Relaxed surfaces of Sc5Rh2 (C2/c)

Miller indices refer to the conventional cell with roughly a = 14.7 Å, b = 6.1 Å, c = 6.7 Å, beta = 96.8°. A slab's termination, or an adsorbate's site, needn't be the most stable one. Unless it was free, the lattice is the bulk crystal's, which may come from another functional.

A (100) slab with Sc2 beyond the crystal's formula (8 Rh and 22 Sc atoms), relaxed in r2SCAN:
30
Lattice="6.0792 0 0 0 6.6413 0 0 0 29.5251" pbc="T T F"
Sc 0.448 1.749 7.5
Sc 5.631 5.069 7.5
Sc 3.747 2.677 8.853
Sc 2.332 5.998 8.853
Rh 4.884 0.318 9.014
Rh 1.195 3.638 9.014
Sc 0.423 1.707 10.675
Sc 5.656 5.028 10.675
Sc 3.454 0.784 11.52
Sc 2.625 4.105 11.52
Rh 1.723 2.206 13.151
Rh 4.357 5.526 13.151
Sc 5.309 3.153 13.39
Sc 0.77 6.473 13.39
Sc 3.47 0.802 14.763
Sc 2.609 4.122 14.763
Sc 0.77 1.771 16.135
Sc 5.309 5.092 16.135
Rh 4.357 2.718 16.374
Rh 1.723 6.039 16.374
Sc 3.454 0.819 18.005
Sc 2.625 4.14 18.005
Sc 5.656 3.217 18.85
Sc 0.423 6.538 18.85
Rh 4.884 1.286 20.511
Rh 1.195 4.606 20.511
Sc 2.332 2.247 20.672
Sc 3.747 5.567 20.672
Sc 5.631 3.175 22.025
Sc 0.448 6.496 22.025

A (100) slab with Sc8 beyond the crystal's formula (16 Rh and 48 Sc atoms), relaxed in r2SCAN:
64
Lattice="6.6413 0 0 0 12.1584 0 0 0 32.2351" pbc="T T F"
Sc 5.828 8.655 7.913
Sc 2.507 9.582 7.913
Sc 3.202 6.408 8.681
Sc 6.522 11.829 8.681
Sc 3.279 0.48 8.825
Sc 6.6 5.6 8.825
Rh 5.125 7.417 10.05
Rh 1.805 10.821 10.05
Sc 0.879 2.374 10.23
Sc 4.2 3.705 10.23
Sc 1.047 8.216 10.33
Sc 4.368 10.022 10.33
Rh 5.169 1.209 10.408
Rh 1.848 4.87 10.408
Sc 3.261 0.416 12.022
Sc 6.582 5.663 12.022
Sc 3.345 6.463 11.976
Sc 0.025 11.775 11.976
Sc 5.676 2.635 12.899
Sc 2.355 3.444 12.899
Sc 5.744 8.741 12.912
Sc 2.423 9.496 12.912
Rh 3.799 1.717 14.51
Rh 0.478 4.363 14.51
Rh 3.833 7.788 14.46
Rh 0.512 10.45 14.46
Sc 1.427 0.766 14.748
Sc 4.747 5.313 14.748
Sc 1.446 6.848 14.715
Sc 4.767 11.39 14.715
Sc 5.726 2.613 16.118
Sc 2.405 3.467 16.118
Sc 5.726 8.692 16.118
Sc 2.405 9.546 16.118
Sc 3.383 0.766 17.487
Sc 0.063 5.313 17.487
Sc 3.364 6.848 17.52
Sc 0.043 11.39 17.52
Rh 1.011 1.717 17.726
Rh 4.332 4.363 17.726
Rh 0.977 7.788 17.775
Rh 4.298 10.45 17.775
Sc 5.776 2.635 19.336
Sc 2.455 3.444 19.336
Sc 5.707 8.741 19.323
Sc 2.387 9.496 19.323
Sc 1.549 0.416 20.214
Sc 4.87 5.663 20.214
Sc 1.464 6.463 20.26
Sc 4.785 11.775 20.26
Rh 6.283 1.209 21.827
Rh 2.962 4.87 21.827
Sc 3.763 8.216 21.905
Sc 0.442 10.022 21.905
Sc 3.931 2.374 22.005
Sc 0.61 3.705 22.005
Rh 6.326 7.417 22.185
Rh 3.005 10.821 22.185
Sc 1.531 0.48 23.41
Sc 4.851 5.6 23.41
Sc 1.608 6.408 23.554
Sc 4.929 11.829 23.554
Sc 5.623 8.655 24.322
Sc 2.302 9.582 24.322

A (100) slab with Sc4 beyond the crystal's formula (8 Rh and 24 Sc atoms), relaxed in r2SCAN:
32
Lattice="6.0792 0 0 0 6.6413 0 0 0 30.3454" pbc="T T F"
Sc 0.136 1.704 7.707
Sc 5.943 5.025 7.707
Sc 3.159 0.654 8.253
Sc 2.92 3.975 8.253
Rh 1.677 2.248 9.718
Rh 4.402 5.569 9.718
Sc 5.337 3.156 10.285
Sc 0.742 6.477 10.285
Sc 3.466 0.797 11.447
Sc 2.614 4.118 11.447
Sc 0.802 1.78 12.946
Sc 5.277 5.101 12.946
Rh 4.369 2.699 13.095
Rh 1.71 6.02 13.095
Sc 3.432 0.829 14.719
Sc 2.647 4.15 14.719
Sc 5.687 3.236 15.626
Sc 0.392 6.557 15.626
Rh 4.75 1.366 17.251
Rh 1.329 4.687 17.251
Sc 2.238 2.285 17.399
Sc 3.841 5.606 17.399
Sc 5.653 3.268 18.898
Sc 0.426 6.588 18.898
Sc 3.782 0.909 20.06
Sc 2.297 4.23 20.06
Rh 1.362 1.817 20.627
Rh 4.717 5.138 20.627
Sc 0.119 0.09 22.093
Sc 5.96 3.411 22.093
Sc 2.904 2.361 22.639
Sc 3.176 5.682 22.639

A (100) slab (8 Rh and 20 Sc atoms), relaxed in r2SCAN:
28
Lattice="6.0792 0 0 0 6.6413 0 0 0 28.7048" pbc="T T F"
Sc 5.581 3.181 7.652
Sc 0.498 6.501 7.652
Rh 4.901 1.26 9.085
Rh 1.178 4.581 9.085
Sc 2.395 2.27 9.279
Sc 3.684 5.59 9.279
Sc 5.623 3.269 10.758
Sc 0.456 6.589 10.758
Sc 3.823 0.906 12.009
Sc 2.257 4.226 12.009
Rh 1.361 1.854 12.345
Rh 4.718 5.175 12.345
Sc 5.729 3.309 13.978
Sc 0.35 6.629 13.978
Sc 2.689 2.36 14.727
Sc 3.39 5.681 14.727
Rh 1.678 0.494 16.36
Rh 4.401 3.814 16.36
Sc 5.296 1.442 16.695
Sc 0.783 4.763 16.695
Sc 2.584 2.4 17.947
Sc 3.495 5.72 17.947
Sc 0.645 0.078 19.426
Sc 5.434 3.399 19.426
Rh 4.218 1.088 19.62
Rh 1.862 4.408 19.62
Sc 2.542 2.488 21.053
Sc 3.538 5.809 21.053

A (100) slab with Sc4 beyond the crystal's formula (16 Rh and 44 Sc atoms), relaxed in r2SCAN:
60
Lattice="9.0035 0 0 0.7942 8.9685 0 0 0 30.3454" pbc="T T F"
Sc 0.657 0.585 7.8
Sc 3.1 3.125 7.84
Sc 5.2 0.717 8.153
Sc 7.514 2.958 8.342
Sc 3.641 7.067 8.392
Sc 0.613 5.679 8.517
Rh 2.813 0.512 9.323
Rh 7.354 0.619 9.475
Rh 2.744 5.013 9.708
Sc 5.057 3.897 10.147
Rh 7.66 4.739 10.127
Sc 6.917 7.219 10.132
Sc 1.503 2.627 10.245
Sc 1.234 8.33 10.443
Sc 4.748 0.834 11.295
Sc 7.682 2.408 11.479
Sc 3.81 6.914 11.471
Sc 0.714 5.387 11.634
Sc 6.679 5.131 12.824
Sc 3.159 3.975 12.906
Sc 1.939 0.617 12.996
Rh 5.525 2.792 13.04
Rh 5.768 7.643 13.027
Sc 8.139 8.535 12.953
Rh 0.795 3.009 13.135
Rh 1.537 7.323 13.188
Sc 4.855 0.851 14.68
Sc 7.769 2.558 14.745
Sc 3.776 6.988 14.716
Sc 0.778 5.32 14.806
Sc 5.068 4.152 15.539
Sc 2.069 2.483 15.629
Sc 7.08 6.913 15.6
Sc 0.99 8.62 15.666
Rh 4.308 2.148 17.157
Rh 5.05 6.462 17.21
Rh 9.081 1.828 17.318
Rh 9.324 6.68 17.305
Sc 3.906 8.854 17.35
Sc 6.71 0.937 17.392
Sc 2.687 5.496 17.439
Sc 8.17 4.34 17.522
Sc 5.131 4.084 18.711
Sc 2.035 2.558 18.874
Sc 7.166 7.063 18.866
Sc 1.098 8.638 19.05
Sc 4.612 1.141 19.902
Sc 4.342 6.844 20.1
Sc 7.932 2.252 20.213
Rh 7.188 4.733 20.219
Sc 0.789 5.574 20.198
Rh 3.101 4.458 20.638
Rh 7.495 8.852 20.87
Rh 3.033 8.959 21.022
Sc 5.233 3.792 21.828
Sc 2.205 2.405 21.953
Sc 7.335 6.513 22.003
Sc 9.649 8.754 22.192
Sc 2.745 6.347 22.506
Sc 5.189 8.886 22.546

A (100) slab with Sc3 beyond the crystal's formula (18 Rh and 48 Sc atoms), relaxed in r2SCAN:
66
Lattice="6.6413 0 0 0 12.1584 0 0 0 32.7508" pbc="T T F"
Rh 1.298 7.521 7.7
Sc 2.422 9.713 8.03
Sc 5.773 8.674 8.119
Sc 0.054 5.627 9.029
Sc 3.274 6.457 8.973
Sc 6.486 11.854 8.97
Sc 3.287 0.545 9.088
Rh 1.831 10.919 10.296
Rh 5.182 7.385 10.449
Sc 0.887 2.333 10.534
Sc 4.227 3.726 10.508
Sc 1.076 8.247 10.472
Sc 4.316 9.986 10.545
Rh 5.16 1.234 10.71
Rh 1.892 4.807 10.716
Sc 0.007 11.733 12.236
Sc 3.244 0.378 12.288
Sc 6.62 5.645 12.257
Sc 3.349 6.452 12.255
Sc 5.731 8.69 13.127
Sc 5.672 2.61 13.178
Sc 2.367 3.423 13.167
Sc 2.423 9.462 13.153
Rh 3.827 7.791 14.746
Rh 0.507 10.426 14.687
Rh 3.797 1.683 14.797
Rh 0.483 4.352 14.767
Sc 1.413 0.751 15.003
Sc 4.758 5.319 15.015
Sc 1.452 6.835 14.981
Sc 4.761 11.355 14.968
Sc 5.726 2.614 16.384
Sc 2.404 3.465 16.366
Sc 5.744 8.687 16.376
Sc 2.386 9.551 16.374
Sc 3.372 0.76 17.735
Sc 0.076 5.328 17.748
Sc 3.369 6.883 17.783
Sc 0.038 11.402 17.77
Rh 1.007 1.727 17.983
Rh 4.334 4.396 17.954
Rh 4.304 10.446 18.004
Rh 0.982 7.812 18.064
Sc 5.763 2.656 19.583
Sc 2.459 3.469 19.573
Sc 5.707 8.776 19.598
Sc 2.4 9.548 19.623
Sc 1.511 0.434 20.494
Sc 4.886 5.701 20.462
Sc 1.482 6.505 20.515
Sc 4.781 11.785 20.496
Rh 6.239 1.272 22.035
Rh 2.971 4.846 22.041
Sc 3.904 2.353 22.243
Sc 0.602 3.746 22.217
Sc 3.815 8.251 22.206
Sc 0.413 9.991 22.279
Rh 2.948 10.853 22.302
Rh 6.299 7.318 22.455
Sc 1.435 0.453 23.722
Sc 4.843 5.534 23.662
Sc 1.645 6.384 23.781
Sc 4.856 11.781 23.778
Sc 2.357 9.563 24.632
Sc 5.709 8.525 24.721
Rh 0.191 10.717 25.051

A (100) slab with Sc6 beyond the crystal's formula (4 Rh and 16 Sc atoms), relaxed in r2SCAN:
20
Lattice="6.0792 0 0 0 6.6413 0 0 0 24.9226" pbc="T T F"
Sc 2.635 2.36 7.919
Sc 3.444 5.681 7.919
Sc 5.72 3.18 8.702
Sc 0.359 6.501 8.702
Rh 1.354 1.765 10.15
Rh 4.725 5.086 10.15
Sc 3.893 0.952 10.389
Sc 2.186 4.272 10.389
Sc 5.685 3.289 11.936
Sc 0.394 6.61 11.936
Sc 2.645 2.379 12.987
Sc 3.434 5.7 12.987
Sc 5.226 1.396 14.533
Sc 0.853 4.717 14.533
Rh 1.685 0.583 14.772
Rh 4.394 3.904 14.772
Sc 2.681 2.489 16.221
Sc 3.398 5.809 16.221
Sc 5.675 3.308 17.003
Sc 0.404 6.629 17.003

A (100) slab with Sc beyond the crystal's formula (14 Rh and 36 Sc atoms), relaxed in r2SCAN:
50
Lattice="6.6413 0 0 0 12.1584 0 0 0 28.7048" pbc="T T F"
Sc 6.479 5.719 7.738
Sc 3.171 6.701 7.779
Rh 1.198 7.352 9.134
Rh 4.57 5.08 9.199
Rh 1.224 1.508 9.272
Sc 5.63 2.675 9.399
Sc 2.225 3.92 9.442
Sc 2.301 9.642 9.535
Sc 5.555 8.438 9.563
Sc 6.49 11.78 10.434
Sc 3.209 0.438 10.508
Sc 6.581 5.72 10.892
Sc 3.231 6.673 10.912
Sc 0.943 2.202 11.898
Rh 5.13 1.304 12.042
Rh 1.802 10.858 11.967
Sc 4.231 3.882 12.064
Sc 4.239 9.945 12.17
Sc 0.895 8.414 12.262
Rh 1.838 4.742 12.38
Rh 5.152 7.493 12.525
Sc 6.611 11.769 13.75
Sc 3.319 0.378 13.756
Sc 0 5.761 14.05
Sc 3.263 6.46 14.101
Sc 5.726 2.659 14.603
Sc 2.348 3.357 14.655
Sc 5.67 8.74 14.949
Sc 2.378 9.508 14.955
Rh 3.837 1.626 16.18
Rh 0.51 4.377 16.325
Sc 1.453 0.705 16.442
Sc 4.751 11.333 16.535
Sc 4.758 5.237 16.641
Rh 3.86 7.815 16.662
Rh 0.546 10.419 16.737
Sc 1.405 6.917 16.807
Sc 5.758 2.446 17.792
Sc 2.408 3.398 17.813
Sc 5.78 8.681 18.197
Sc 2.499 9.497 18.271
Sc 3.434 0.681 19.142
Sc 0.047 11.635 19.169
Sc 0.123 5.199 19.263
Sc 3.36 6.444 19.305
Rh 1.124 7.611 19.433
Rh 4.419 4.039 19.506
Rh 1.15 1.767 19.57
Sc 5.819 2.418 20.926
Sc 2.511 3.399 20.967

A (100) slab (16 Rh and 40 Sc atoms), relaxed in r2SCAN:
56
Lattice="6.6413 0 0 0 12.1584 0 0 0 29.5251" pbc="T T F"
Sc 5.063 0.349 7.616
Sc 1.742 11.809 7.616
Sc 5.975 3.963 8.797
Sc 2.654 8.195 8.797
Sc 2.728 2.343 8.938
Sc 6.049 9.816 8.938
Rh 0.257 1.383 9.113
Rh 3.578 10.776 9.113
Rh 3.664 4.871 9.205
Rh 0.344 7.288 9.205
Sc 5.001 0.39 10.712
Sc 1.726 5.629 10.68
Sc 5.047 6.529 10.68
Sc 1.68 11.768 10.712
Sc 0.757 2.651 11.505
Sc 4.133 3.515 11.497
Sc 0.812 8.644 11.497
Sc 4.078 9.507 11.505
Rh 5.538 1.695 13.167
Rh 2.206 4.347 13.171
Rh 5.526 7.811 13.171
Rh 2.217 10.463 13.167
Sc 3.14 0.819 13.372
Sc 6.501 5.347 13.434
Sc 3.181 6.812 13.434
Sc 6.461 11.34 13.372
Sc 0.791 2.596 14.767
Sc 4.133 3.483 14.758
Sc 0.813 8.675 14.758
Sc 4.111 9.562 14.767
Sc 5.064 0.733 16.091
Sc 1.743 11.426 16.091
Sc 1.784 5.261 16.153
Sc 5.104 6.898 16.153
Rh 2.718 1.732 16.354
Rh 6.028 4.384 16.358
Rh 2.707 7.774 16.358
Rh 6.039 10.426 16.354
Sc 0.791 2.565 18.028
Sc 4.167 3.428 18.02
Sc 0.846 8.731 18.02
Sc 4.112 9.594 18.028
Sc 3.198 0.45 18.845
Sc 6.564 5.689 18.813
Sc 3.244 6.47 18.813
Sc 6.518 11.708 18.845
Rh 1.26 1.208 20.32
Rh 4.58 10.95 20.32
Rh 4.667 4.697 20.412
Rh 1.346 7.462 20.412
Sc 2.196 3.737 20.587
Sc 5.516 8.422 20.587
Sc 5.591 2.116 20.728
Sc 2.27 10.043 20.728
Sc 6.503 5.73 21.909
Sc 3.182 6.428 21.909

A (100) slab with Sc18 beyond the crystal's formula (12 Rh and 48 Sc atoms), relaxed in r2SCAN:
60
Lattice="6.6413 0 0 0 12.1584 0 0 0 30.3454" pbc="T T F"
Sc 1.21 0.505 7.91
Sc 4.553 5.689 7.943
Sc 3.701 2.678 7.953
Sc 0.389 3.528 7.975
Sc 1.32 6.678 7.968
Sc 4.63 11.659 7.979
Sc 5.501 8.594 9.121
Sc 2.178 9.777 9.081
Rh 5.62 1.532 9.253
Rh 2.315 4.661 9.288
Sc 3.093 0.462 10.422
Sc 6.45 5.761 10.439
Sc 3.209 6.822 10.495
Sc 6.543 11.575 10.515
Sc 0.8 2.675 11.05
Sc 4.155 3.466 11.05
Sc 0.794 8.765 11.641
Sc 4.101 9.712 11.669
Rh 2.695 1.797 12.787
Rh 6.013 4.406 12.847
Sc 1.856 5.146 12.857
Sc 5.091 0.844 13.016
Sc 5.121 7.005 13.068
Rh 2.671 7.774 13.184
Sc 1.782 11.447 13.203
Rh 6.018 10.513 13.318
Sc 0.846 2.566 14.477
Sc 4.202 3.443 14.51
Sc 0.843 8.763 14.818
Sc 4.097 9.568 14.876
Sc 6.609 5.63 15.469
Sc 3.223 6.435 15.527
Sc 6.504 11.755 15.835
Sc 3.219 0.474 15.868
Rh 4.689 4.685 17.027
Sc 2.284 3.751 17.142
Rh 1.395 7.424 17.161
Sc 5.616 2.196 17.33
Sc 5.586 8.193 17.278
Sc 2.21 10.052 17.489
Rh 4.693 10.792 17.499
Rh 1.37 1.243 17.558
Sc 6.605 5.486 18.676
Sc 3.271 6.434 18.704
Sc 3.266 0.364 19.296
Sc 6.552 11.732 19.295
Sc 4.163 3.623 19.83
Sc 0.856 8.376 19.85
Sc 0.973 2.577 19.924
Sc 4.256 9.437 19.907
Rh 5.087 1.508 21.092
Rh 1.751 10.537 21.057
Sc 5.206 6.604 21.224
Sc 1.887 5.421 21.264
Sc 0.365 0.362 22.392
Sc 2.855 2.534 22.435
Sc 6.077 3.539 22.366
Sc 2.745 8.52 22.378
Sc 6.154 9.509 22.402
Sc 3.677 11.67 22.37

A (111) slab with O added as an adsorbate (1 O, 12 Rh and 30 Sc atoms), relaxed in RPBE with the first 21 atoms held:
43
Lattice="8.0787 0 0 -1.5828 8.9836 0 0 0 26.7696" pbc="T T F"
Sc 5.902 1.302 6.374
Sc 0.705 8.478 6.414
Sc 5.974 4.754 6.596
Rh -1.131 7.171 7.478
Sc 3.971 7.177 7.629
Rh -0.453 2.996 7.695
Sc 0.956 5.328 7.834
Sc 2.401 2.353 7.965
Rh 4.196 0.371 8.079
Rh 3.8 4.669 8.163
Sc 7.803 0.495 8.704
Sc 5.385 2.709 9.186
Sc 6.239 5.868 9.599
Sc 0.798 8.024 9.62
Sc 0.343 3.269 10.416
Sc 2.966 5.359 10.547
Sc 3.761 8.627 10.696
Sc 3.118 1.826 11.461
Rh 6.374 2.045 11.618
Sc 0.278 0.126 12.013
Rh 5.372 6.782 11.973
Sc 0.051 5.984 12.229
Rh 1.452 8.307 12.289
Rh 1.999 4.063 12.627
Sc 5.282 4.274 12.82
Sc 3.061 6.485 13.572
Sc 5.531 0.721 13.698
Sc -0.024 2.826 13.894
Sc 5.998 7.051 14.598
Sc 2.237 0.18 14.732
Sc 2.941 3.45 15.072
Sc 0.573 5.674 15.461
Rh 4.52 1.486 15.936
Rh 4.138 5.663 16.114
Sc 5.963 3.769 16.301
Sc 7.507 0.764 16.616
Rh 0.701 3.203 16.614
Rh 0.279 7.841 16.935
Sc 3.22 8.001 16.893
Sc 2.506 1.388 17.626
Sc 2.233 5.022 17.863
Sc 6.126 6.8 17.855
O 5.012 8.412 17.853

A (111) slab with O added as an adsorbate (1 O, 12 Rh and 30 Sc atoms), relaxed in RPBE with the first 21 atoms held:
43
Lattice="8.0787 0 0 -1.5828 8.9836 0 0 0 26.7696" pbc="T T F"
Sc 5.902 1.302 6.374
Sc 0.705 8.478 6.414
Sc 5.974 4.754 6.596
Rh -1.131 7.171 7.478
Sc 3.971 7.177 7.629
Rh -0.453 2.996 7.695
Sc 0.956 5.328 7.834
Sc 2.401 2.353 7.965
Rh 4.196 0.371 8.079
Rh 3.8 4.669 8.163
Sc 7.803 0.495 8.704
Sc 5.385 2.709 9.186
Sc 6.239 5.868 9.599
Sc 0.798 8.024 9.62
Sc 0.343 3.269 10.416
Sc 2.966 5.359 10.547
Sc 3.761 8.627 10.696
Sc 3.118 1.826 11.461
Rh 6.374 2.045 11.618
Sc 0.278 0.126 12.013
Rh 5.372 6.782 11.973
Sc 0.077 5.994 12.261
Rh 1.47 8.327 12.32
Rh 2.077 4.077 12.632
Sc 5.293 4.29 12.775
Sc 3.089 6.477 13.585
Sc 5.463 0.74 13.719
Sc 0.013 2.842 13.813
Sc 2.192 0.261 14.731
Sc 6.048 7.061 14.658
Sc 3.032 3.413 15.072
Sc 0.641 5.609 15.612
Rh 4.636 1.418 16.084
Sc 6.011 3.763 16.19
Rh 4.2 5.711 16.2
Sc 7.467 0.761 16.445
Rh 0.678 3.057 16.375
Sc 2.884 7.893 16.677
Rh -0.141 7.91 16.801
Sc 6.1 6.592 17.839
Sc 2.533 1.487 17.892
Sc 2.544 4.587 18.125
O 2.77 2.986 19.077

A (111) slab (12 Rh and 30 Sc atoms), relaxed in RPBE with the first 21 atoms held:
42
Lattice="8.0787 0 0 -1.5828 8.9836 0 0 0 26.7696" pbc="T T F"
Sc 5.902 1.302 6.374
Sc 0.705 8.478 6.414
Sc 5.974 4.754 6.596
Rh -1.131 7.171 7.478
Sc 3.971 7.177 7.629
Rh -0.453 2.996 7.695
Sc 0.956 5.328 7.834
Sc 2.401 2.353 7.965
Rh 4.196 0.371 8.079
Rh 3.8 4.669 8.163
Sc 7.803 0.495 8.704
Sc 5.385 2.709 9.186
Sc 6.239 5.868 9.599
Sc 0.798 8.024 9.62
Sc 0.343 3.269 10.416
Sc 2.966 5.359 10.547
Sc 3.761 8.627 10.696
Sc 3.118 1.826 11.461
Rh 6.374 2.045 11.618
Sc 0.278 0.126 12.013
Rh 5.372 6.782 11.973
Sc 0.08 5.988 12.253
Rh 1.481 8.315 12.294
Rh 2.063 4.067 12.65
Sc 5.314 4.288 12.807
Sc 3.092 6.475 13.572
Sc 5.467 0.757 13.724
Sc 0.012 2.841 13.85
Sc 6.058 7.071 14.648
Sc 2.194 0.242 14.67
Sc 3.047 3.402 15.08
Sc 0.632 5.61 15.566
Rh 4.622 1.439 16.111
Rh 4.234 5.74 16.189
Sc 6.033 3.752 16.304
Sc 7.474 0.78 16.428
Rh 0.802 3.11 16.571
Sc 2.877 7.917 16.642
Rh -0.095 7.92 16.787
Sc 2.453 1.354 17.676
Sc 6.142 6.612 17.849
Sc 2.54 4.799 17.893

A (111) slab with O2H added as an adsorbate (1 H, 2 O, 12 Rh and 30 Sc atoms), relaxed in RPBE with the first 21 atoms held:
45
Lattice="8.0787 0 0 -1.5828 8.9836 0 0 0 26.7696" pbc="T T F"
Sc 5.902 1.302 6.374
Sc 0.705 8.478 6.414
Sc 5.974 4.754 6.596
Rh -1.131 7.171 7.478
Sc 3.971 7.177 7.629
Rh -0.453 2.996 7.695
Sc 0.956 5.328 7.834
Sc 2.401 2.353 7.965
Rh 4.196 0.371 8.079
Rh 3.8 4.669 8.163
Sc 7.803 0.495 8.704
Sc 5.385 2.709 9.186
Sc 6.239 5.868 9.599
Sc 0.798 8.024 9.62
Sc 0.343 3.269 10.416
Sc 2.966 5.359 10.547
Sc 3.761 8.627 10.696
Sc 3.118 1.826 11.461
Rh 6.374 2.045 11.618
Sc 0.278 0.126 12.013
Rh 5.372 6.782 11.973
Sc 0.082 5.984 12.255
Rh 1.472 8.325 12.302
Rh 2.08 4.083 12.641
Sc 5.283 4.298 12.783
Sc 3.071 6.499 13.614
Sc 5.464 0.757 13.72
Sc 0.022 2.814 13.798
Sc 6.082 7.059 14.621
Sc 2.265 0.213 14.752
Sc 3.021 3.387 15.08
Sc 0.62 5.543 15.605
Rh 4.573 1.276 16.101
Rh 4.239 5.684 16.082
Sc 5.974 3.655 16.158
Sc 7.423 0.717 16.436
Rh 0.636 3.032 16.382
Rh -0.206 7.903 16.763
Sc 2.788 7.707 17.079
Sc 6.114 6.498 17.766
Sc 2.475 1.547 17.882
Sc 2.727 4.662 18.211
O 2.446 6.641 18.902
O 2.831 2.983 19.091
H 1.675 6.955 19.407

A (111) slab with O2H added as an adsorbate (1 H, 2 O, 12 Rh and 30 Sc atoms), relaxed in RPBE with the first 21 atoms held:
45
Lattice="8.0787 0 0 -1.5828 8.9836 0 0 0 26.7696" pbc="T T F"
Sc 5.902 1.302 6.374
Sc 0.705 8.478 6.414
Sc 5.974 4.754 6.596
Rh -1.131 7.171 7.478
Sc 3.971 7.177 7.629
Rh -0.453 2.996 7.695
Sc 0.956 5.328 7.834
Sc 2.401 2.353 7.965
Rh 4.196 0.371 8.079
Rh 3.8 4.669 8.163
Sc 7.803 0.495 8.704
Sc 5.385 2.709 9.186
Sc 6.239 5.868 9.599
Sc 0.798 8.024 9.62
Sc 0.343 3.269 10.416
Sc 2.966 5.359 10.547
Sc 3.761 8.627 10.696
Sc 3.118 1.826 11.461
Rh 6.374 2.045 11.618
Sc 0.278 0.126 12.013
Rh 5.372 6.782 11.973
Sc 0.052 5.975 12.281
Rh 1.439 8.325 12.264
Rh 2.046 4.026 12.608
Sc 5.3 4.294 12.807
Sc 3.058 6.527 13.41
Sc 5.501 0.736 13.766
Sc 0.008 2.835 13.886
Sc 2.162 0.165 14.671
Sc 6.079 6.988 14.74
Sc 3.104 3.232 15.003
Sc 0.919 5.561 15.631
Rh 3.869 5.676 15.688
Rh 4.76 1.467 16.198
Sc 6.144 3.855 16.386
Sc 7.524 0.813 16.5
Rh 0.842 3.081 16.579
Rh -0.093 7.816 16.734
Sc 2.846 7.936 16.664
Sc 2.478 1.297 17.631
Sc 3.606 4.605 17.927
O 5.604 4.702 18.213
Sc -0.834 5.835 18.571
O -0.312 6.008 20.39
H -0.434 5.737 21.307

A (111) slab (8 Rh and 20 Sc atoms), relaxed in RPBE:
28
Lattice="8.0787 0 0 -1.5828 8.9836 0 0 0 22.5351" pbc="T T F"
Sc 6.038 1.226 7.712
Sc 0.674 8.529 7.703
Sc 5.934 4.747 7.843
Rh -1.205 7.224 8.681
Rh -0.432 3.001 8.942
Sc 3.951 7.219 8.935
Sc 0.941 5.355 8.988
Sc 2.422 2.438 9.121
Rh 4.163 0.428 9.394
Rh 3.823 4.69 9.41
Sc 7.918 0.531 10.083
Sc 5.412 2.677 10.5
Sc 6.271 5.887 10.811
Sc 0.819 7.928 10.896
Sc 0.28 3.395 11.64
Sc 2.907 5.436 11.724
Sc 3.766 8.645 12.035
Sc 2.843 1.808 12.452
Rh 6.598 1.911 13.141
Rh 5.355 6.633 13.125
Sc -1.323 8.885 13.414
Sc 0.159 5.968 13.548
Sc 5.227 4.104 13.601
Rh 1.532 8.322 13.594
Rh 2.304 4.099 13.854
Sc 3.244 6.576 14.692
Sc 4.723 1.114 14.824
Sc 0.425 2.794 14.832

A (111) slab with H added as an adsorbate (1 H, 8 Rh and 20 Sc atoms), relaxed in RPBE with the first 14 atoms held:
29
Lattice="8.0787 0 0 -1.5828 8.9836 0 0 0 22.5351" pbc="T T F"
Sc 6.038 1.226 6.462
Sc 0.674 8.529 6.453
Sc 5.934 4.747 6.593
Rh -1.205 7.224 7.431
Rh -0.432 3.001 7.692
Sc 0.941 5.355 7.738
Sc 3.951 7.219 7.685
Sc 2.422 2.438 7.871
Rh 4.163 0.428 8.144
Rh 3.823 4.69 8.16
Sc 7.918 0.531 8.833
Sc 5.412 2.677 9.25
Sc 6.271 5.887 9.561
Sc 0.819 7.928 9.646
Sc 0.282 3.384 10.4
Sc 2.914 5.436 10.494
Sc 3.78 8.638 10.761
Sc 2.866 1.811 11.267
Rh 6.578 1.894 11.912
Rh 5.361 6.615 11.89
Sc -1.337 8.892 12.13
Rh 1.503 8.282 12.23
Sc 0.14 5.958 12.299
Sc 5.202 4.073 12.409
Rh 2.223 4.127 12.597
Sc 3.285 6.678 13.53
Sc 0.368 2.807 13.588
Sc 4.851 0.838 13.681
H 3.542 8.213 14.872

A (111) slab with OH added as an adsorbate (1 H, 1 O, 8 Rh and 20 Sc atoms), relaxed in RPBE with the first 14 atoms held:
30
Lattice="8.0787 0 0 -1.5828 8.9836 0 0 0 22.5351" pbc="T T F"
Sc 6.038 1.226 6.462
Sc 0.674 8.529 6.453
Sc 5.934 4.747 6.593
Rh -1.205 7.224 7.431
Rh -0.432 3.001 7.692
Sc 0.941 5.355 7.738
Sc 3.951 7.219 7.685
Sc 2.422 2.438 7.871
Rh 4.163 0.428 8.144
Rh 3.823 4.69 8.16
Sc 7.918 0.531 8.833
Sc 5.412 2.677 9.25
Sc 6.271 5.887 9.561
Sc 0.819 7.928 9.646
Sc 0.274 3.379 10.4
Sc 2.911 5.432 10.497
Sc 3.776 8.64 10.771
Sc 2.865 1.824 11.249
Rh 6.553 1.892 11.933
Rh 5.379 6.617 11.893
Sc -1.32 8.905 12.094
Rh 1.498 8.281 12.214
Sc 0.148 5.956 12.303
Sc 5.207 4.083 12.418
Rh 2.239 4.122 12.607
Sc 3.293 6.671 13.545
Sc 0.371 2.802 13.582
Sc 4.785 0.876 13.707
O 3.608 8.239 14.98
H 4.461 8.221 15.449

A (111) slab with O added as an adsorbate (1 O, 12 Rh and 30 Sc atoms), relaxed in r2SCAN with the first 21 atoms held:
43
Lattice="7.9655 0 0 -1.6039 8.8595 0 0 0 26.6456" pbc="T T F"
Sc 5.854 1.267 6.382
Sc 0.551 8.403 6.4
Sc 5.841 4.711 6.603
Rh -1.208 7.116 7.474
Sc 3.851 7.105 7.616
Rh -0.461 2.984 7.681
Sc 0.892 5.29 7.831
Sc 2.368 2.38 7.9
Rh 4.102 0.393 8.029
Rh 3.722 4.654 8.196
Sc 7.702 0.541 8.7
Sc 5.286 2.699 9.156
Sc 6.106 5.822 9.566
Sc 0.741 7.963 9.583
Sc 0.32 3.269 10.369
Sc 2.883 5.33 10.539
Sc 3.654 8.552 10.642
Sc 3.054 1.843 11.388
Rh 6.268 2.091 11.556
Rh 5.253 6.75 11.905
Sc 0.257 0.187 11.966
Sc 0.003 5.947 12.157
Rh 1.368 8.242 12.225
Rh 1.931 4.043 12.565
Sc 5.166 4.287 12.775
Sc 2.96 6.471 13.506
Sc 5.432 0.788 13.586
Sc -0.064 2.863 13.821
Sc 5.853 7.026 14.507
Sc 2.2 0.257 14.631
Sc 2.869 3.483 14.981
Sc 0.491 5.67 15.352
Rh 4.453 1.53 15.79
Rh 4.035 5.649 16.025
Sc 5.83 3.788 16.242
Sc 7.408 0.855 16.487
Rh 0.663 3.244 16.506
Rh 0.277 7.795 16.814
Sc 3.147 7.954 16.763
Sc 2.488 1.438 17.493
Sc 2.094 5.079 17.744
Sc 6.06 6.793 17.739
O 4.926 8.367 17.685
